Relaxed structures from a DFT study of the aqueous cleavage of the W-O bond of WO2(OH)-OWO2OH (a cluster model of WO3) by OH⁻; 1 further explicit water, hydrolysis

They can include metastable forms and fragments. Learned potentials proposed many of the starting structures.

The reactants' complex (5 H, 9 O and 2 W atoms, charge -1, singlet), relaxed in B3LYP-D4 in a continuum of water:
16
pbc="F F F"
O 0.685 2.775 0.525
W -0.909 2.043 0.543
O -1.34 1.572 -1.121
O -2.068 3.224 1.125
O -0.907 0.501 1.674
W -0.362 -1.323 1.565
O 1.395 -1.403 1.408
O -0.859 -2.209 2.993
O -1.083 -2.067 0.121
O 2.104 -0.496 -1.107
O -0.307 -0.65 -1.928
H 1.969 -0.805 -0.177
H 2.386 0.43 -1.029
H 0.695 -0.56 -1.674
H -0.726 0.255 -1.694
H -0.673 -1.287 -1.225

The products' complex (5 H, 9 O and 2 W atoms, charge -1, singlet), relaxed in B3LYP-D4 in a continuum of water:
16
pbc="F F F"
O 0.296 2.484 -0.433
W 1.512 1.365 -1.091
O 2.687 2.258 -2.037
O 2.415 0.481 0.321
O 0.696 0.185 -2.129
W -1.132 -0.237 1.863
O 0.577 -0.512 2.095
O -1.961 -0.433 3.377
O -1.811 -1.486 0.672
O -1.414 1.502 1.26
O -0.494 -2.125 -1.423
H 1.831 0.054 0.999
H -1.295 -1.762 -0.178
H -0.77 1.912 0.586
H -0.065 -1.283 -1.731
H -1.072 -2.404 -2.151
